Relaxed surfaces of RbLiO (Pnma)

Miller indices refer to the conventional cell with roughly a = 6.6 Å, b = 3.5 Å, c = 8.9 Å. A slab's termination, or an adsorbate's site, needn't be the most stable one. Unless it was free, the lattice is the bulk crystal's, which may come from another functional.

A (103) slab (16 Li, 16 O and 16 Rb atoms), relaxed in r2SCAN:
48
Lattice="3.4992 0 0 0 21.5337 0 0 0 25.7959" pbc="T T F"
Li 0.89 1.327 8.602
Li 0.9 11.956 8.617
O 2.64 0.613 8.678
Rb 0.886 5.378 8.712
Rb 2.647 15.808 8.722
Rb 0.893 20.106 8.775
Rb 0.903 9.125 8.923
O 2.65 11.217 9.026
Li 2.639 2.419 9.296
Li 2.649 13.078 9.274
O 0.899 13.797 9.272
O 0.889 2.966 9.724
O 2.64 6.79 10.401
Li 0.89 7.137 11.047
Li 0.904 17.805 11.114
O 2.653 17.14 11.156
Rb 2.668 0.485 11.457
Rb 0.895 11.452 11.507
Li 2.64 8.361 11.641
Li 2.652 19.044 11.612
O 0.903 19.678 11.648
Rb 2.635 4.034 11.707
Rb 0.898 14.868 11.794
O 0.891 8.645 12.213
O 2.635 12.865 13.556
Rb 2.646 6.641 13.977
O 2.645 1.837 14.098
Li 0.895 2.471 14.141
Li 0.885 13.148 14.129
Rb 0.87 17.478 14.052
Rb 2.644 10.058 14.264
Rb 0.903 21.03 14.293
O 0.896 4.369 14.618
Li 2.645 3.706 14.651
Li 2.634 14.373 14.722
O 0.884 14.719 15.368
O 2.614 18.548 16.032
O 2.64 7.716 16.499
Li 0.891 8.434 16.498
Li 0.865 19.096 16.46
O 0.891 10.296 16.745
Rb 2.642 12.388 16.847
Rb 2.622 1.412 16.974
Rb 0.89 5.704 17.05
Rb 2.632 16.137 17.051
Li 2.615 20.192 17.145
O 0.866 20.905 17.069
Li 2.64 9.557 17.154

A (101) slab (16 Li, 16 O and 16 Rb atoms), relaxed in r2SCAN with the first 24 atoms held:
48
Lattice="6.9984 0 0 3.4992 11.0839 0 0 0 24.6443" pbc="T T F"
Li 0.875 1.515 10.205
Li 4.374 1.515 10.205
Li 4.374 7.093 10.231
Li 7.873 7.093 10.231
O 2.624 0.875 10.442
O 6.124 0.875 10.442
O 2.624 7.064 10.913
O 6.124 7.064 10.913
Rb 2.624 4.232 11.419
Rb 6.124 4.232 11.419
Rb 4.374 9.823 11.352
Rb 7.873 9.823 11.352
Rb 4.374 6.852 13.225
Rb 7.873 6.852 13.225
Rb 2.624 1.261 13.292
Rb 6.124 1.261 13.292
O 4.374 4.02 13.731
O 7.873 4.02 13.731
O 4.374 10.209 14.202
O 7.873 10.209 14.202
Li 2.624 3.99 14.413
Li 6.124 3.99 14.413
Li 6.124 9.569 14.44
Li 9.623 9.569 14.44
Rb 6.124 10.328 8.019
Rb 9.623 10.328 8.019
Rb 2.624 5.092 8.092
Rb 6.124 5.092 8.092
O 4.374 8.282 8.693
O 7.873 8.282 8.693
O 4.374 3.172 9.102
O 7.873 3.172 9.102
Li 2.624 2.405 9.203
Li 6.124 2.405 9.203
Li 2.624 7.914 9.216
Li 6.124 7.914 9.216
Li 4.374 3.17 15.428
Li 7.873 3.17 15.428
Li 4.374 8.679 15.441
Li 7.873 8.679 15.441
O 2.624 7.912 15.542
O 6.124 7.912 15.542
O 2.624 2.802 15.951
O 6.124 2.802 15.951
Rb 0.875 0.756 16.625
Rb 4.374 0.756 16.625
Rb 4.374 5.992 16.552
Rb 7.873 5.992 16.552

A (102) slab (12 Li, 12 O and 12 Rb atoms), relaxed in r2SCAN:
36
Lattice="3.4992 0 0 0 15.8325 0 0 0 26.1952" pbc="T T F"
Rb 0.875 0.625 8.075
Li 2.624 13.521 8.06
O 0.875 13.777 8.539
Rb 0.875 4.38 8.958
Li 0.875 7.219 9.158
O 2.624 6.398 9.422
O 2.624 1.65 9.947
Rb 2.624 11.043 9.868
Li 2.624 8.209 10.001
O 0.875 8.88 10.152
Li 0.875 1.943 10.642
Rb 2.624 14.614 10.778
Li 2.624 3.066 11.412
Rb 0.875 6.193 11.892
O 0.875 3.279 11.979
Li 0.875 12.565 12.713
Rb 0.875 9.529 12.767
O 2.624 11.898 12.802
Rb 2.624 0.922 13.428
O 0.875 14.385 13.393
Li 2.624 13.718 13.482
O 2.624 7.171 14.216
Rb 2.624 4.257 14.303
Li 0.875 7.384 14.783
Rb 0.875 11.67 15.417
Li 2.624 8.508 15.553
O 2.624 1.57 16.043
Li 0.875 2.241 16.194
O 0.875 8.801 16.248
Rb 0.875 15.24 16.327
O 0.875 4.053 16.773
Li 2.624 3.231 17.038
Rb 2.624 6.07 17.237
O 2.624 12.506 17.656
Rb 2.624 9.826 18.12
Li 0.875 12.762 18.136

A (001) slab (12 Li, 12 O and 12 Rb atoms), relaxed in r2SCAN with the first 14 atoms held:
36
Lattice="3.4992 0 0 0 6.5273 0 0 0 41.4764" pbc="T T F"
Rb 2.624 3.222 15.61
Rb 2.624 6.486 16.908
O 0.875 4.492 18.099
Li 0.875 2.603 18.521
Li 2.624 3.924 18.476
O 2.624 2.035 18.899
Rb 0.875 0.041 20.089
Rb 0.875 3.305 21.387
O 2.624 5.299 22.578
Li 2.624 0.66 23
Li 0.875 5.867 22.955
O 0.875 1.229 23.378
Rb 2.624 3.222 24.568
Rb 2.624 6.486 25.866
Rb 2.624 6.23 8.173
O 0.875 4.473 9.411
Li 0.875 2.498 9.474
Li 2.624 3.783 9.568
O 2.624 1.885 9.86
Rb 0.875 0.052 11.278
Rb 0.875 3.343 12.395
O 2.624 5.296 13.671
Li 2.624 0.67 14.057
Li 0.875 5.854 14.063
O 0.875 1.233 14.419
O 0.875 4.497 27.057
Li 0.875 2.591 27.414
Li 2.624 3.933 27.419
O 2.624 2.033 27.805
Rb 0.875 0.08 29.082
Rb 0.875 3.316 30.199
O 2.624 5.149 31.616
Li 2.624 0.519 31.909
Li 0.875 5.761 32.002
O 0.875 1.209 32.065
Rb 2.624 2.967 33.303
